Relaxed surfaces of Al2ScGa3 (P-3m1)

Miller indices refer to the conventional cell with roughly a = 5.7 Å, c = 14.2 Å. A slab's termination, or an adsorbate's site, needn't be the most stable one. Unless it was free, the lattice is the bulk crystal's, which may come from another functional.

A (0001) slab (8 Al, 12 Ga and 4 Sc atoms), relaxed in r2SCAN with the first 8 atoms held:
24
Lattice="5.7041 0 0 -2.8521 4.9399 0 0 0 26.8861" pbc="T T F"
Ga -1.403 2.483 12.036
Ga 1.403 2.483 12.036
Ga 0 4.913 12.036
Sc 0 0 12.261
Sc 2.852 1.647 14.515
Ga 0 1.653 14.563
Ga -1.42 4.113 14.563
Ga 1.42 4.113 14.563
Al 2.852 1.647 7.439
Al 0 1.652 7.453
Al -1.421 4.114 7.453
Al 1.421 4.114 7.453
Al 0 3.293 9.738
Al 1.413 0.816 9.756
Al 4.291 0.816 9.756
Al 2.852 3.308 9.756
Sc 0 3.293 16.827
Ga 1.459 0.842 16.996
Ga 4.245 0.842 16.996
Ga 2.852 3.255 16.996
Sc 0 0 19.245
Ga 2.852 0.004 19.483
Ga 1.43 2.468 19.483
Ga 4.274 2.468 19.483

A (0001) slab (8 Al, 12 Ga and 4 Sc atoms), relaxed in r2SCAN with the first 8 atoms held:
24
Lattice="5.7041 0 0 -2.8521 4.9399 0 0 0 26.928" pbc="T T F"
Al 0 3.293 12.216
Al 1.418 0.818 12.261
Al 4.287 0.818 12.261
Al 2.852 3.303 12.261
Ga -1.403 2.483 14.557
Ga 1.403 2.483 14.557
Ga 0 4.913 14.557
Sc 0 0 14.782
Sc 0 0 7.491
Ga 2.852 0.014 7.598
Ga 1.439 2.463 7.598
Ga 4.266 2.463 7.598
Al 2.852 1.647 9.946
Al 0 1.654 9.954
Al -1.419 4.113 9.954
Al 1.419 4.113 9.954
Sc 2.852 1.647 16.885
Ga 0 1.612 17.157
Ga -1.456 4.134 17.157
Ga 1.456 4.134 17.157
Sc 0 3.293 19.366
Ga 1.437 0.829 19.638
Ga 4.267 0.829 19.638
Ga 2.852 3.281 19.638

A (01-11) slab (24 Al, 36 Ga and 12 Sc atoms), relaxed in r2SCAN:
72
Lattice="5.7041 0 0 -2.8521 15.1117 0 0 0 26.7067" pbc="T T F"
Ga -0.001 5.192 7.237
Ga 1.435 7.512 7.298
Ga 4.268 7.512 7.296
Ga 2.852 10.101 7.251
Ga 1.426 2.286 7.448
Ga 4.275 2.285 7.449
Al -1.403 12.596 7.481
Al 1.402 12.596 7.48
Al 2.851 15.012 7.491
Sc 2.852 4.928 7.596
Sc 0 10.003 7.568
Al -0.001 15.039 7.587
Sc 0 3.472 9.765
Ga 1.397 5.933 9.758
Ga 4.307 5.933 9.759
Ga 0 8.33 9.783
Ga -1.457 11.009 9.787
Ga 1.459 11.01 9.787
Al 1.41 0.82 9.871
Al 4.293 0.819 9.872
Ga 2.852 3.232 9.896
Sc 2.852 8.44 9.863
Al 0 13.473 9.865
Al 2.851 13.477 9.855
Ga 0.001 11.808 12.108
Al -0.001 1.625 12.173
Al 2.852 1.61 12.192
Ga 1.441 4.076 12.185
Ga 4.262 4.077 12.186
Sc 0 6.669 12.181
Ga 2.852 6.7 12.152
Ga -1.412 9.194 12.189
Ga 1.412 9.195 12.187
Sc 2.853 11.64 12.233
Al -1.434 14.286 12.187
Al 1.434 14.284 12.188
Al 0 0.005 14.515
Al 1.434 2.441 14.519
Al 4.27 2.443 14.519
Sc 2.851 5.087 14.474
Ga -1.412 7.532 14.52
Ga 1.412 7.532 14.518
Sc 0 10.058 14.526
Ga 1.442 12.649 14.52
Ga -1.441 12.651 14.522
Al 0.001 15.101 14.533
Ga -0.001 4.918 14.599
Ga 2.852 10.027 14.554
Al 1.442 0.795 16.835
Al 4.264 0.796 16.835
Al 0 3.254 16.841
Sc 2.852 8.287 16.843
Ga 2.853 13.494 16.811
Al 2.853 3.249 16.852
Ga 1.457 5.718 16.919
Ga 4.245 5.716 16.92
Ga 0 8.397 16.924
Ga -1.397 10.793 16.948
Ga 1.398 10.793 16.948
Sc 0 13.255 16.941
Al 0.001 1.687 19.12
Sc 0 6.723 19.139
Sc 2.852 11.798 19.111
Al 2.853 1.714 19.215
Al 1.403 4.131 19.225
Al 4.302 4.13 19.227
Ga -1.426 14.441 19.258
Ga 1.429 14.442 19.258
Ga -1.435 9.214 19.409
Ga 1.436 9.215 19.41
Ga 2.852 6.625 19.456
Ga 0.001 11.535 19.47

A (10-10) slab (24 Al, 36 Ga and 12 Sc atoms), relaxed in r2SCAN:
72
Lattice="5.7041 0 0 0 14.2815 0 0 0 29.6932" pbc="T T F"
Ga 1.329 10.824 7.558
Ga 4.375 10.824 7.558
Ga 2.852 6.17 8.187
Al 2.852 12.988 8.347
Al 0 13.093 8.267
Sc 0 5.878 8.37
Ga 1.392 8.331 8.816
Ga 4.312 8.331 8.816
Al 1.479 1.015 9.064
Al 4.225 1.015 9.064
Ga 0 3.198 9.376
Sc 2.852 3.657 9.7
Sc 2.852 10.547 10.033
Ga 0 10.873 10.027
Ga 1.419 5.924 10.718
Ga 4.285 5.924 10.718
Al 1.436 13.118 10.793
Al 4.268 13.118 10.793
Ga 2.852 8.158 11.38
Al 0 1.183 11.5
Al 2.852 1.193 11.526
Sc 0 8.363 11.553
Ga 1.372 3.498 12.199
Ga 4.332 3.498 12.199
Ga 1.461 10.78 12.482
Ga 4.243 10.78 12.482
Sc 2.852 5.897 13.194
Ga 0 6.033 13.237
Al 0 13.107 13.227
Al 2.852 13.166 13.199
Al 1.413 1.139 13.992
Al 4.291 1.139 13.992
Ga 1.458 8.329 14.009
Ga 4.246 8.329 14.009
Ga 2.852 3.38 14.726
Sc 0 3.678 14.767
Sc 0 10.604 14.926
Ga 2.852 10.902 14.967
Ga 1.458 5.952 15.684
Ga 4.246 5.952 15.684
Al 1.413 13.143 15.701
Al 4.291 13.143 15.701
Al 2.852 1.115 16.494
Al 0 1.174 16.466
Ga 0 8.249 16.456
Sc 2.852 8.384 16.499
Ga 1.461 3.501 17.211
Ga 4.243 3.501 17.211
Ga 1.372 10.784 17.494
Ga 4.332 10.784 17.494
Sc 0 5.919 18.14
Al 0 13.099 18.193
Al 2.852 13.089 18.167
Ga 2.852 6.123 18.313
Al 1.436 1.163 18.9
Al 4.268 1.163 18.9
Ga 1.419 8.358 18.975
Ga 4.285 8.358 18.975
Ga 0 3.408 19.666
Sc 2.852 3.734 19.66
Sc 2.852 10.625 19.993
Ga 0 11.083 20.318
Al 1.479 13.267 20.629
Al 4.225 13.267 20.629
Ga 1.392 5.95 20.877
Ga 4.312 5.95 20.877
Al 2.852 1.293 21.346
Sc 0 8.404 21.323
Al 0 1.189 21.426
Ga 2.852 8.112 21.507
Ga 1.329 3.458 22.135
Ga 4.375 3.458 22.135

A (01-12) slab (24 Al, 36 Ga and 12 Sc atoms), relaxed in r2SCAN:
72
Lattice="5.7041 0 0 0 17.3658 0 0 0 26.9617" pbc="T T F"
Ga 1.488 3.878 7.549
Ga 4.216 3.878 7.549
Ga 2.852 10.368 7.917
Sc 0 10.494 8.122
Al 2.852 1.589 8.159
Al 0 1.758 8.211
Ga 1.433 8.124 8.546
Ga 4.272 8.124 8.546
Al 1.379 16.76 8.747
Al 4.325 16.76 8.747
Ga 0 5.823 8.973
Ga 2.852 14.432 9.195
Sc 2.852 5.771 9.313
Sc 0 14.327 9.499
Ga 1.492 11.971 9.931
Ga 4.212 11.971 9.931
Al 1.435 3.27 10.189
Al 4.269 3.27 10.189
Ga 0 9.55 10.722
Al 0 0.879 10.829
Al 2.852 0.917 10.832
Sc 2.852 9.529 10.9
Ga 1.386 7.063 11.382
Ga 4.318 7.063 11.382
Ga 1.46 15.879 11.403
Ga 4.244 15.879 11.403
Al 0 4.764 12.043
Al 2.852 4.705 12.133
Ga 0 13.319 12.106
Sc 2.852 13.399 12.088
Al 1.443 2.364 12.825
Al 4.262 2.364 12.825
Ga 1.424 11.003 12.799
Ga 4.281 11.003 12.799
Ga 0 0.007 13.403
Sc 0 8.619 13.389
Ga 2.852 8.425 13.558
Sc 2.852 17.178 13.573
Al 1.41 6.067 14.136
Al 4.295 6.067 14.136
Ga 1.428 14.794 14.163
Ga 4.276 14.794 14.163
Al 0 3.726 14.829
Al 2.852 3.668 14.919
Sc 0 12.398 14.874
Ga 2.852 12.478 14.856
Ga 1.466 1.368 15.579
Ga 4.238 1.368 15.579
Ga 1.392 9.918 15.559
Ga 4.312 9.918 15.559
Al 0 7.514 16.13
Al 2.852 7.552 16.132
Sc 0 16.268 16.062
Ga 2.852 16.248 16.24
Al 1.417 5.162 16.773
Al 4.287 5.162 16.773
Ga 1.36 13.826 17.031
Ga 4.344 13.826 17.031
Sc 2.852 11.471 17.463
Sc 0 2.66 17.648
Ga 0 11.366 17.767
Ga 2.852 2.608 17.988
Al 1.473 9.038 18.214
Al 4.231 9.038 18.214
Ga 1.42 0.307 18.416
Ga 4.285 0.307 18.416
Al 2.852 6.673 18.75
Al 0 6.842 18.803
Sc 2.852 15.303 18.84
Ga 0 15.429 19.045
Ga 1.364 4.553 19.413
Ga 4.341 4.553 19.413

A (0001) slab (8 Al, 12 Ga and 4 Sc atoms), relaxed in RPBE with the first 12 atoms held:
24
Lattice="5.8239 0 0 -2.9119 5.0436 0 0 0 27.1469" pbc="T T F"
Al 0 1.683 6.201
Al 2.912 1.681 6.203
Al -1.454 4.202 6.201
Al 1.454 4.202 6.201
Al 0 3.362 8.521
Al 1.44 0.831 8.558
Al 4.384 0.831 8.558
Al 2.912 3.381 8.558
Ga -1.433 2.535 10.898
Ga 1.433 2.535 10.898
Ga 0 5.017 10.898
Sc 0 0 11.11
Sc 2.912 1.681 13.414
Ga 0 1.666 13.462
Ga -1.469 4.211 13.462
Ga 1.469 4.211 13.462
Sc 0 3.362 15.754
Ga 1.489 0.86 15.95
Ga 4.335 0.86 15.95
Ga 2.912 3.324 15.95
Sc 0 0 18.231
Ga 2.912 0.006 18.51
Ga 1.461 2.519 18.51
Ga 4.363 2.519 18.51

A (0001) slab with H added as an adsorbate (24 Al, 36 Ga, 1 H and 12 Sc atoms), relaxed in RPBE with the first 36 atoms held:
73
Lattice="0 10.0872 0 -8.7358 5.0436 0 0 0 27.1469" pbc="T T F"
Al -2.912 1.681 6.203
Al 0 1.683 6.201
Al -7.278 4.202 6.201
Al -4.37 4.202 6.201
Al -1.454 4.202 6.201
Al -5.824 6.725 6.203
Al -2.912 6.727 6.201
Al 0 6.725 6.203
Al -7.281 9.246 6.201
Al -4.366 9.246 6.201
Al -1.458 9.246 6.201
Al -5.824 11.77 6.201
Al -5.824 3.362 8.521
Al 0 3.362 8.521
Al -2.912 8.406 8.521
Al -1.44 0.831 8.558
Al -2.912 3.381 8.558
Al -7.296 5.875 8.558
Al -4.352 5.875 8.558
Al -1.472 5.875 8.558
Al -5.824 8.424 8.558
Al 0 8.424 8.558
Al -7.264 10.919 8.558
Al -4.384 10.919 8.558
Ga -4.391 2.535 10.898
Ga -1.433 2.535 10.898
Ga -5.824 5.017 10.898
Ga 0 5.017 10.898
Ga -7.303 7.579 10.898
Ga -4.345 7.579 10.898
Ga -1.479 7.579 10.898
Ga -2.912 10.061 10.898
Ga -7.257 12.622 10.898
Sc 0 0 11.11
Sc -2.912 5.044 11.11
Sc -5.824 10.087 11.11
Sc -2.913 1.685 13.396
Ga -4.371 4.205 13.445
Sc -5.826 6.724 13.406
Ga -7.28 9.244 13.445
Sc -8.733 11.765 13.396
Ga -0.003 1.671 13.457
Ga -1.463 4.206 13.455
Ga -2.909 6.719 13.452
Ga -1.452 9.249 13.455
Ga -4.372 9.252 13.452
Ga -5.824 11.761 13.455
Ga -7.29 14.293 13.457
Sc -0.003 3.359 15.761
Sc -2.919 8.402 15.761
Sc -5.828 13.449 15.761
Ga -2.912 3.316 15.935
Ga -7.23 5.913 15.92
Ga -4.384 5.902 15.9
Ga -1.411 5.912 15.923
Ga -5.817 8.383 15.9
Ga -0.009 8.374 15.928
Ga -1.488 10.936 15.928
Ga -7.321 10.951 15.935
Ga -4.321 10.953 15.923
Sc -8.679 5.076 18.221
Sc -2.901 5.059 18.2
Sc -5.805 10.089 18.2
Ga -1.465 2.53 18.46
Ga -5.712 4.915 18.455
Ga -0.029 5.121 18.52
Ga -4.391 7.552 18.459
Ga -1.449 7.593 18.503
Ga -7.335 7.726 18.455
Ga -2.885 10.08 18.503
Ga -4.315 12.546 18.52
Ga -7.277 12.597 18.46
H -7.106 5.985 19.175

A (0001) slab with H added as an adsorbate (24 Al, 36 Ga, 1 H and 12 Sc atoms), relaxed in RPBE with the first 36 atoms held:
73
Lattice="0 10.0872 0 -8.7358 5.0436 0 0 0 27.1469" pbc="T T F"
Al -2.912 1.681 6.203
Al 0 1.683 6.201
Al -7.278 4.202 6.201
Al -4.37 4.202 6.201
Al -1.454 4.202 6.201
Al -5.824 6.725 6.203
Al -2.912 6.727 6.201
Al 0 6.725 6.203
Al -7.281 9.246 6.201
Al -4.366 9.246 6.201
Al -1.458 9.246 6.201
Al -5.824 11.77 6.201
Al -5.824 3.362 8.521
Al 0 3.362 8.521
Al -2.912 8.406 8.521
Al -1.44 0.831 8.558
Al -2.912 3.381 8.558
Al -7.296 5.875 8.558
Al -4.352 5.875 8.558
Al -1.472 5.875 8.558
Al -5.824 8.424 8.558
Al 0 8.424 8.558
Al -7.264 10.919 8.558
Al -4.384 10.919 8.558
Ga -4.391 2.535 10.898
Ga -1.433 2.535 10.898
Ga -5.824 5.017 10.898
Ga 0 5.017 10.898
Ga -7.303 7.579 10.898
Ga -4.345 7.579 10.898
Ga -1.479 7.579 10.898
Ga -2.912 10.061 10.898
Ga -7.257 12.622 10.898
Sc 0 0 11.11
Sc -2.912 5.044 11.11
Sc -5.824 10.087 11.11
Sc -2.91 1.686 13.39
Ga -4.372 4.208 13.43
Sc -5.828 6.721 13.42
Ga -7.293 9.242 13.435
Ga -1.456 9.248 13.448
Ga -4.371 9.251 13.449
Sc -8.732 11.773 13.415
Ga -5.824 11.75 13.448
Ga -0.004 1.677 13.463
Ga -1.463 4.207 13.468
Ga -2.908 6.723 13.453
Ga -7.295 14.29 13.454
Sc -5.814 13.437 15.722
Sc -8.719 8.392 15.791
Ga -5.789 8.439 15.844
Sc -2.91 8.404 15.77
Ga -2.906 3.354 15.89
Ga -4.379 5.894 15.91
Ga -7.311 10.95 15.936
Ga -1.469 10.925 15.914
Ga -4.279 10.982 15.945
Ga -8.723 13.455 15.95
Ga -7.194 5.923 15.989
Ga -1.381 5.925 15.956
Sc -2.9 5.072 18.203
Sc -5.815 10.105 18.191
Ga -1.585 2.539 18.342
Sc -8.714 5.106 18.274
Ga -5.751 4.965 18.436
Ga -7.229 7.681 18.41
Ga -0.007 5.066 18.538
Ga -4.404 7.554 18.461
Ga -1.453 7.596 18.521
Ga -2.91 10.096 18.527
Ga -7.293 12.629 18.487
Ga -4.378 12.599 18.486
H -7.927 6.569 19.51

A (0001) slab with H added as an adsorbate (24 Al, 36 Ga, 1 H and 12 Sc atoms), relaxed in RPBE with the first 36 atoms held:
73
Lattice="0 10.0872 0 -8.7358 5.0436 0 0 0 27.1469" pbc="T T F"
Ga -4.363 2.519 6.12
Ga -1.461 2.519 6.12
Ga -5.824 5.05 6.12
Ga 0 5.05 6.12
Ga -7.275 7.562 6.12
Ga -4.373 7.562 6.12
Ga -1.451 7.562 6.12
Ga -2.912 10.093 6.12
Ga -7.285 12.606 6.12
Sc 0 0 6.399
Sc -2.912 5.044 6.399
Sc -5.824 10.087 6.399
Ga -1.488 0.859 8.682
Ga -2.912 3.326 8.682
Ga -7.248 5.902 8.682
Ga -4.399 5.902 8.682
Ga -1.424 5.902 8.682
Ga -5.824 8.37 8.682
Ga 0 8.37 8.682
Ga -7.311 10.946 8.682
Ga -4.336 10.946 8.682
Sc -5.824 3.362 8.872
Sc 0 3.362 8.872
Sc -2.912 8.406 8.872
Sc -2.912 1.681 11.208
Ga 0 1.686 11.178
Ga -7.275 4.2 11.178
Ga -4.372 4.2 11.178
Ga -1.452 4.2 11.178
Sc -5.824 6.725 11.208
Ga -2.912 6.73 11.178
Sc 0 6.725 11.208
Ga -7.284 9.244 11.178
Ga -4.363 9.244 11.178
Ga -1.46 9.244 11.178
Ga -5.824 11.774 11.178
Sc -0.007 0.006 13.527
Sc -2.91 5.035 13.527
Sc -5.828 10.085 13.525
Ga -1.443 2.53 13.749
Ga -5.825 5.025 13.706
Ga -7.294 7.576 13.711
Ga -4.363 7.562 13.701
Ga -1.473 7.573 13.706
Ga -8.733 10.069 13.711
Ga -2.916 10.063 13.723
Ga -7.28 12.615 13.701
Ga -4.391 12.618 13.723
Al -7.266 5.852 16.019
Al -4.352 5.867 16.034
Al -1.477 5.913 16.019
Al -5.853 8.394 16.037
Al -2.932 8.415 16.031
Al -0.007 8.429 16.034
Al -7.305 10.909 16.037
Al -4.428 10.893 16.038
Al -5.826 13.428 16.031
Al -1.445 0.836 16.076
Al -2.91 3.374 16.076
Al -0.015 3.354 16.071
Al -4.37 4.183 18.39
Al -1.452 4.304 18.382
Al -8.646 6.678 18.382
Al -5.796 6.691 18.398
Al -2.922 6.754 18.378
Al -0.015 6.765 18.398
Al -7.315 9.226 18.379
Al -4.416 9.213 18.392
Al -1.474 9.255 18.39
Al -5.877 11.744 18.392
Al -3.034 11.698 18.388
Al -7.259 14.267 18.378
H -1.477 2.51 19.145

A (0001) slab with CO added as an adsorbate (24 Al, 1 C, 36 Ga, 1 O and 12 Sc atoms), relaxed in RPBE with the first 36 atoms held:
74
Lattice="0 10.0872 0 -8.7358 5.0436 0 0 0 27.1469" pbc="T T F"
Al -2.912 1.681 6.203
Al 0 1.683 6.201
Al -7.278 4.202 6.201
Al -4.37 4.202 6.201
Al -1.454 4.202 6.201
Al -5.824 6.725 6.203
Al -2.912 6.727 6.201
Al 0 6.725 6.203
Al -7.281 9.246 6.201
Al -4.366 9.246 6.201
Al -1.458 9.246 6.201
Al -5.824 11.77 6.201
Al -5.824 3.362 8.521
Al 0 3.362 8.521
Al -2.912 8.406 8.521
Al -1.44 0.831 8.558
Al -2.912 3.381 8.558
Al -7.296 5.875 8.558
Al -4.352 5.875 8.558
Al -1.472 5.875 8.558
Al -5.824 8.424 8.558
Al 0 8.424 8.558
Al -7.264 10.919 8.558
Al -4.384 10.919 8.558
Ga -4.391 2.535 10.898
Ga -1.433 2.535 10.898
Ga -5.824 5.017 10.898
Ga 0 5.017 10.898
Ga -7.303 7.579 10.898
Ga -4.345 7.579 10.898
Ga -1.479 7.579 10.898
Ga -2.912 10.061 10.898
Ga -7.257 12.622 10.898
Sc 0 0 11.11
Sc -2.912 5.044 11.11
Sc -5.824 10.087 11.11
Sc -2.913 1.682 13.407
Sc -5.823 6.725 13.407
Sc 0 6.723 13.407
Ga 0 1.67 13.454
Ga -7.289 4.208 13.454
Ga -4.364 4.206 13.45
Ga -1.461 4.205 13.45
Ga -2.911 6.719 13.45
Ga -7.275 9.248 13.45
Ga -4.372 9.25 13.45
Ga -1.447 9.252 13.454
Ga -5.825 11.763 13.45
Sc -5.828 3.365 15.747
Sc 0 3.358 15.747
Sc -2.908 8.408 15.747
Ga -1.496 0.864 15.933
Ga -2.916 3.325 15.932
Ga -7.24 5.907 15.932
Ga -4.398 5.906 15.932
Ga -1.421 5.899 15.933
Ga -5.819 8.368 15.933
Ga 0 8.36 15.932
Ga -7.314 10.943 15.933
Ga -4.338 10.95 15.933
Sc 0.001 -0.001 18.246
Sc -2.911 5.043 18.215
Sc -5.823 10.087 18.215
Ga -4.363 2.518 18.49
Ga -1.464 2.522 18.467
Ga -5.818 5.049 18.465
Ga 0 5.049 18.491
Ga -7.272 7.566 18.467
Ga -4.373 7.561 18.49
Ga -1.453 7.557 18.467
Ga -2.916 10.093 18.467
Ga -7.283 12.601 18.465
C -8.717 5.041 20.526
O -8.705 5.039 21.68

A (0001) slab with CO added as an adsorbate (24 Al, 1 C, 36 Ga, 1 O and 12 Sc atoms), relaxed in RPBE with the first 36 atoms held:
74
Lattice="0 10.0872 0 -8.7358 5.0436 0 0 0 27.1469" pbc="T T F"
Ga -4.363 2.519 6.12
Ga -1.461 2.519 6.12
Ga -5.824 5.05 6.12
Ga 0 5.05 6.12
Ga -7.275 7.562 6.12
Ga -4.373 7.562 6.12
Ga -1.451 7.562 6.12
Ga -2.912 10.093 6.12
Ga -7.285 12.606 6.12
Sc 0 0 6.399
Sc -2.912 5.044 6.399
Sc -5.824 10.087 6.399
Ga -1.488 0.859 8.682
Ga -2.912 3.326 8.682
Ga -7.248 5.902 8.682
Ga -4.399 5.902 8.682
Ga -1.424 5.902 8.682
Ga -5.824 8.37 8.682
Ga 0 8.37 8.682
Ga -7.311 10.946 8.682
Ga -4.336 10.946 8.682
Sc -5.824 3.362 8.872
Sc 0 3.362 8.872
Sc -2.912 8.406 8.872
Sc -2.912 1.681 11.208
Ga 0 1.686 11.178
Ga -7.275 4.2 11.178
Ga -4.372 4.2 11.178
Ga -1.452 4.2 11.178
Sc -5.824 6.725 11.208
Ga -2.912 6.73 11.178
Sc 0 6.725 11.208
Ga -7.284 9.244 11.178
Ga -4.363 9.244 11.178
Ga -1.46 9.244 11.178
Ga -5.824 11.774 11.178
Sc -2.912 5.044 13.521
Sc -5.824 10.087 13.521
Sc 0 0 13.582
Ga -4.383 2.53 13.705
Ga -1.451 2.524 13.714
Ga -5.824 5.038 13.714
Ga 0 5.027 13.705
Ga -7.285 7.568 13.714
Ga -4.353 7.574 13.705
Ga -1.46 7.568 13.714
Ga -2.912 10.082 13.714
Ga -7.275 12.612 13.714
Al 0 3.347 16.028
Al -5.837 3.37 16.028
Al -2.917 3.385 16.037
Al -4.346 5.878 16.037
Al -1.473 5.868 16.037
Al -5.818 8.428 16.037
Al -2.899 8.414 16.028
Al -7.263 10.912 16.037
Al -4.39 10.921 16.037
Al -1.425 0.823 16.115
Al -7.311 5.866 16.115
Al 0 8.442 16.115
Al -2.932 1.693 18.408
Al 0 1.758 18.448
Al -7.214 4.165 18.448
Al -4.351 4.21 18.391
Al -1.47 4.214 18.391
Al -5.804 6.737 18.408
Al -2.915 6.707 18.391
Al 0 6.701 18.408
Al -1.522 9.208 18.448
Al -7.265 9.258 18.391
Al -4.385 9.254 18.391
Al -5.821 11.75 18.391
C 0 0 19.829
O 0 0 21.041
